Relaxed structures: LiNiH3

In LiNiH3, a fraction x of the Li atoms was replaced by Mg. Every composition used one cell of 15 atoms with 3 of these sites, and the atoms and the lattice relaxed.

LiNiH3 (R-3m), relaxed in r2SCAN (VASP):
{"group": "R-3m", "cell": {"a": 4.539, "c": 5.571}, "sites": [["H", "9e", 0, 0.5, 0], ["Li", "3a", 0, 0, 0], ["Ni", "3b", 0, 0, 0.5]]}

LiNiH3 (R-3m), relaxed in PBEsol (VASP):
{"group": "R-3m", "cell": {"a": 4.536, "c": 5.562}, "sites": [["H", "9e", 0, 0.5, 0], ["Li", "3a", 0, 0, 0], ["Ni", "3b", 0, 0, 0.5]]}

Li2MgNi3H9 (P-3m1), relaxed in PBEsol (VASP):
{"group": "P-3m1", "cell": {"a": 4.59, "c": 5.614}, "sites": [["H", "3e", 0, 0.5, 0], ["H", "6i", 0.1677, 0.3353, 0.3356], ["Li", "2d", "1/3", "2/3", 0.6524], ["Mg", "1a", 0, 0, 0], ["Ni", "1b", 0, 0, 0.5], ["Ni", "2d", "1/3", "2/3", 0.1651]]}

LiMg2Ni3H9 (P-3m1), relaxed in PBEsol (VASP):
{"group": "P-3m1", "cell": {"a": 4.632, "c": 5.69}, "sites": [["H", "3e", 0, 0.5, 0], ["H", "6i", 0.1655, 0.3311, 0.3312], ["Li", "1a", 0, 0, 0], ["Mg", "2d", "1/3", "2/3", 0.6787], ["Ni", "1b", 0, 0, 0.5], ["Ni", "2d", "1/3", "2/3", 0.1698]]}

MgNiH3 (Pm-3m), relaxed in r2SCAN (VASP):
{"group": "Pm-3m", "cell": {"a": 3.309}, "sites": [["H", "3c", 0, 0.5, 0.5], ["Mg", "1a", 0, 0, 0], ["Ni", "1b", 0.5, 0.5, 0.5]]}
